Relaxed structures from a DFT study of SiH2Cl2 adsorbed on Co/Si-terminated CoSi(100) precovered with 20.5 Co per nm²

They can include metastable forms and reference structures, such as a clean host or a free molecule. Learned potentials proposed many of the starting structures, and made any amorphous part.

A slab (Cl2Co72H2Si49, net moment 40.7 μB), relaxed in rev-vdW-DF2 with the first 48 atoms held:
125
Lattice="12.4992 0 0 -3.1248 9.3744 0 0 0 27.5" pbc="T T F"
Co 0 2.219 6
Co 6.25 2.219 6
Co 3.125 5.344 6
Co 9.374 5.344 6
Co 0 8.469 6
Co 6.25 8.469 6
Si 0.983 0 6.055
Si 7.232 0 6.055
Si 4.107 3.125 6.055
Si 10.357 3.125 6.055
Si 0.983 6.25 6.055
Si 7.232 6.25 6.055
Si 4.687 0.58 6.874
Si 10.937 0.58 6.874
Co 2.468 1.562 6.929
Co 8.718 1.562 6.929
Si 1.562 3.704 6.874
Si 7.812 3.704 6.874
Co -0.657 4.687 6.929
Co 5.593 4.687 6.929
Si -1.562 6.829 6.874
Si 4.687 6.829 6.874
Co 2.468 7.812 6.929
Co 8.718 7.812 6.929
Co 4.687 2.468 8.21
Co 10.937 2.468 8.21
Co 1.562 5.593 8.21
Co 7.812 5.593 8.21
Co -1.562 8.718 8.21
Co 4.687 8.718 8.21
Si 0.58 1.562 8.264
Si 6.829 1.562 8.264
Si 3.704 4.687 8.264
Si 9.954 4.687 8.264
Si 0.58 7.812 8.264
Si 6.829 7.812 8.264
Co 5.344 0 9.138
Co 11.594 0 9.138
Si 3.125 0.983 9.084
Si 9.374 0.983 9.084
Co 2.219 3.125 9.138
Co 8.469 3.125 9.138
Si 0 4.107 9.084
Si 6.25 4.107 9.084
Co -0.906 6.25 9.138
Co 5.344 6.25 9.138
Si 3.125 7.232 9.084
Si 9.374 7.232 9.084
Co 0.003 2.214 10.424
Co 6.253 2.215 10.422
Co 3.129 5.34 10.422
Co 9.379 5.343 10.425
Co 0 8.463 10.425
Co 6.255 8.465 10.424
Si 7.239 -0.001 10.472
Si 4.114 3.124 10.472
Si 10.364 3.125 10.473
Si 0.988 6.249 10.471
Si 7.243 6.252 10.476
Si -2.138 9.369 10.479
Si 4.676 0.573 11.294
Si 10.928 0.57 11.301
Co 2.477 1.555 11.345
Co 8.729 1.556 11.343
Si 1.552 3.697 11.293
Si 7.802 3.699 11.293
Co -0.647 4.684 11.347
Co 5.605 4.684 11.342
Si -1.577 6.823 11.309
Si 4.677 6.824 11.294
Co 2.477 7.807 11.343
Co 8.734 7.805 11.363
Co 4.709 2.465 12.605
Co 10.956 2.466 12.607
Co 1.588 5.59 12.601
Co 7.843 5.588 12.61
Co -1.546 8.714 12.62
Co 4.705 8.714 12.605
Si 0.601 1.512 12.704
Si 6.853 1.512 12.705
Si 3.732 4.638 12.699
Si 9.983 4.645 12.711
Si 0.601 7.76 12.7
Si 6.856 7.764 12.703
Co 5.289 0.001 13.498
Co 11.54 0.001 13.513
Co 2.169 3.13 13.5
Co 8.412 3.126 13.492
Si 0.032 4.145 13.549
Co -0.96 6.263 13.52
Co 5.292 6.258 13.502
Si 3.158 1.022 13.556
Si 9.402 1.024 13.565
Si 6.28 4.15 13.553
Si 3.153 7.27 13.561
Si 9.402 7.29 13.648
Co 0.08 2.224 14.81
Co 6.315 2.238 14.809
Co 3.209 5.343 14.807
Co 9.48 5.346 14.826
Co 0.07 8.472 14.803
Co 6.303 8.478 14.799
Co 4.061 3.057 15.002
Co 10.293 3.069 14.988
Co 0.952 6.172 14.982
Co 7.217 6.192 14.967
Co -2.199 9.27 15.017
Co 4.047 9.317 14.997
Co 2.349 1.6 15.614
Co 8.586 1.623 15.635
Co -0.719 4.678 15.615
Co 5.491 4.76 15.616
Co 2.35 7.861 15.627
Co 4.694 0.77 15.699
Co 10.91 0.826 15.686
Co 1.593 3.887 15.714
Co 7.824 3.907 15.685
Co 4.681 7.035 15.697
Co 8.533 7.926 15.748
Co -1.506 6.999 15.759
H 9.123 5 18.13
Cl -1.216 6.969 18.204
Cl 8.03 7.712 18.157
Si 9.405 6.293 18.797
H 9.387 6.296 20.279

A slab (Cl2Co72H2Si49, net moment 40.5 μB), relaxed in rev-vdW-DF2 with the first 48 atoms held:
125
Lattice="12.4992 0 0 -3.1248 9.3744 0 0 0 27.5" pbc="T T F"
Co 0 2.219 6
Co 6.25 2.219 6
Co 3.125 5.344 6
Co 9.374 5.344 6
Co 0 8.469 6
Co 6.25 8.469 6
Si 0.983 0 6.055
Si 7.232 0 6.055
Si 4.107 3.125 6.055
Si 10.357 3.125 6.055
Si 0.983 6.25 6.055
Si 7.232 6.25 6.055
Si 4.687 0.58 6.874
Si 10.937 0.58 6.874
Co 2.468 1.562 6.929
Co 8.718 1.562 6.929
Si 1.562 3.704 6.874
Si 7.812 3.704 6.874
Co -0.657 4.687 6.929
Co 5.593 4.687 6.929
Si -1.562 6.829 6.874
Si 4.687 6.829 6.874
Co 2.468 7.812 6.929
Co 8.718 7.812 6.929
Co 4.687 2.468 8.21
Co 10.937 2.468 8.21
Co 1.562 5.593 8.21
Co 7.812 5.593 8.21
Co -1.562 8.718 8.21
Co 4.687 8.718 8.21
Si 0.58 1.562 8.264
Si 6.829 1.562 8.264
Si 3.704 4.687 8.264
Si 9.954 4.687 8.264
Si 0.58 7.812 8.264
Si 6.829 7.812 8.264
Co 5.344 0 9.138
Co 11.594 0 9.138
Si 3.125 0.983 9.084
Si 9.374 0.983 9.084
Co 2.219 3.125 9.138
Co 8.469 3.125 9.138
Si 0 4.107 9.084
Si 6.25 4.107 9.084
Co -0.906 6.25 9.138
Co 5.344 6.25 9.138
Si 3.125 7.232 9.084
Si 9.374 7.232 9.084
Co 0.005 2.217 10.425
Co 6.252 2.215 10.424
Co 3.128 5.336 10.425
Co 9.378 5.34 10.423
Co 0.002 8.466 10.423
Co 6.253 8.466 10.424
Si 0.99 0.004 10.475
Si 7.239 0 10.473
Si 4.113 3.12 10.476
Si 10.365 3.125 10.474
Si 0.99 6.245 10.471
Si 7.239 6.25 10.472
Si 4.674 0.573 11.297
Si 10.926 0.576 11.296
Co 8.729 1.559 11.345
Si 1.554 3.694 11.308
Si 7.802 3.699 11.295
Co -0.642 4.681 11.349
Co 5.604 4.68 11.345
Si -1.575 6.824 11.293
Si 4.677 6.822 11.294
Co 2.482 7.803 11.341
Co 8.728 7.81 11.344
Co 2.478 1.56 11.363
Co 4.706 2.459 12.613
Co 10.961 2.466 12.61
Co 1.587 5.592 12.608
Co 7.833 5.593 12.605
Co -1.54 8.716 12.609
Co 4.71 8.715 12.607
Si 0.605 1.52 12.715
Si 6.855 1.514 12.705
Si 3.728 4.629 12.702
Si 9.98 4.64 12.703
Si 0.603 7.764 12.688
Si 6.854 7.765 12.706
Co 11.536 0.009 13.502
Co 2.162 3.134 13.539
Co 8.418 3.133 13.502
Co -0.965 6.259 13.494
Co 5.291 6.251 13.498
Co 2.171 9.37 13.493
Si 3.147 1.034 13.609
Si 9.401 1.027 13.565
Si 6.283 4.149 13.556
Si 0.035 4.151 13.574
Si 3.158 7.266 13.557
Si 9.399 7.277 13.558
Co 0.085 2.238 14.825
Co 6.334 2.24 14.809
Co 3.195 5.336 14.802
Co 9.439 5.361 14.803
Co 0.087 8.456 14.79
Co 6.324 8.482 14.813
Co 4.068 3.053 15.003
Co 10.313 3.063 14.995
Co 0.935 6.189 14.968
Co 7.183 6.196 14.998
Co -2.174 9.325 14.971
Co 4.059 9.311 14.995
Co 8.602 1.623 15.634
Co 5.486 4.736 15.621
Co -0.8 4.77 15.62
Co 2.368 7.845 15.625
Co 8.609 7.889 15.623
Co 4.739 0.757 15.673
Co 10.941 0.792 15.697
Co 2.372 1.612 15.72
Co 7.826 3.91 15.711
Co -1.562 7.043 15.69
Co 4.696 7.021 15.692
Co 1.546 3.937 15.759
Cl 2.551 1.123 18.135
H 4.32 3.456 18.159
Cl 1.526 4.334 18.168
Si 3.042 3.043 18.783
H 3.001 3.018 20.266

A slab (Cl2Co72H2Si49, net moment 40.5 μB), relaxed in rev-vdW-DF2 with the first 48 atoms held:
125
Lattice="12.4992 0 0 -3.1248 9.3744 0 0 0 27.5" pbc="T T F"
Co 0 2.219 6
Co 6.25 2.219 6
Co 3.125 5.344 6
Co 9.374 5.344 6
Co 0 8.469 6
Co 6.25 8.469 6
Si 0.983 0 6.055
Si 7.232 0 6.055
Si 4.107 3.125 6.055
Si 10.357 3.125 6.055
Si 0.983 6.25 6.055
Si 7.232 6.25 6.055
Si 4.687 0.58 6.874
Si 10.937 0.58 6.874
Co 2.468 1.562 6.929
Co 8.718 1.562 6.929
Si 1.562 3.704 6.874
Si 7.812 3.704 6.874
Co -0.657 4.687 6.929
Co 5.593 4.687 6.929
Si -1.562 6.829 6.874
Si 4.687 6.829 6.874
Co 2.468 7.812 6.929
Co 8.718 7.812 6.929
Co 4.687 2.468 8.21
Co 10.937 2.468 8.21
Co 1.562 5.593 8.21
Co 7.812 5.593 8.21
Co -1.562 8.718 8.21
Co 4.687 8.718 8.21
Si 0.58 1.562 8.264
Si 6.829 1.562 8.264
Si 3.704 4.687 8.264
Si 9.954 4.687 8.264
Si 0.58 7.812 8.264
Si 6.829 7.812 8.264
Co 5.344 0 9.138
Co 11.594 0 9.138
Si 3.125 0.983 9.084
Si 9.374 0.983 9.084
Co 2.219 3.125 9.138
Co 8.469 3.125 9.138
Si 0 4.107 9.084
Si 6.25 4.107 9.084
Co -0.906 6.25 9.138
Co 5.344 6.25 9.138
Si 3.125 7.232 9.084
Si 9.374 7.232 9.084
Co 0.002 2.215 10.425
Co 6.255 2.217 10.425
Co 3.128 5.339 10.423
Co 9.378 5.336 10.425
Co 0.003 8.465 10.423
Co 6.253 8.466 10.423
Si 0.989 0 10.473
Si 7.24 0.004 10.474
Si 4.115 3.125 10.474
Si 10.362 3.121 10.477
Si 0.989 6.25 10.472
Si 7.24 6.245 10.471
Si 4.675 0.576 11.294
Si 10.924 0.573 11.299
Co 2.478 1.559 11.345
Si 1.552 3.699 11.295
Si 7.805 3.694 11.308
Co -0.647 4.68 11.346
Co 5.607 4.68 11.348
Si -1.573 6.821 11.295
Si 4.676 6.823 11.293
Co 2.478 7.809 11.342
Co 8.732 7.804 11.341
Co 8.728 1.56 11.363
Co 4.71 2.466 12.61
Co 10.955 2.459 12.616
Co 1.583 5.593 12.606
Co 7.838 5.59 12.607
Co -1.541 8.715 12.607
Co 4.712 8.715 12.606
Si 0.604 1.514 12.706
Si 6.854 1.518 12.712
Si 3.73 4.64 12.703
Si 9.978 4.63 12.705
Si 0.603 7.765 12.704
Si 6.855 7.764 12.689
Co 5.284 0.007 13.495
Co 2.168 3.133 13.502
Co 8.413 3.13 13.537
Co -0.959 6.253 13.501
Co 5.286 6.259 13.494
Co 8.421 9.371 13.496
Si 3.15 1.026 13.565
Si 9.396 1.034 13.614
Si 0.033 4.152 13.559
Si 6.285 4.15 13.571
Si 3.15 7.277 13.554
Si 9.407 7.266 13.56
Co 0.081 2.244 14.809
Co 6.327 2.235 14.819
Co 9.448 5.338 14.807
Co 3.19 5.364 14.802
Co 0.074 8.479 14.812
Co 6.341 8.456 14.793
Co 10.307 3.048 15.012
Co 4.062 3.065 14.995
Co 0.932 6.195 15.001
Co 7.191 6.189 14.968
Co -2.189 9.311 14.996
Co 4.076 9.328 14.956
Co 2.351 1.623 15.634
Co -0.764 4.732 15.626
Co 5.447 4.779 15.614
Co 8.616 7.849 15.63
Co 2.36 7.891 15.619
Co 4.687 0.792 15.688
Co 10.989 0.761 15.679
Co 8.617 1.603 15.736
Co 1.578 3.909 15.71
Co 7.79 3.932 15.746
Co -1.553 7.021 15.697
Co 4.684 7.049 15.688
H 5.765 1.825 18.029
Cl 8.578 1.024 18.127
Cl 7.466 4.204 18.183
Si 7.003 2.244 18.729
H 6.98 2.215 20.212
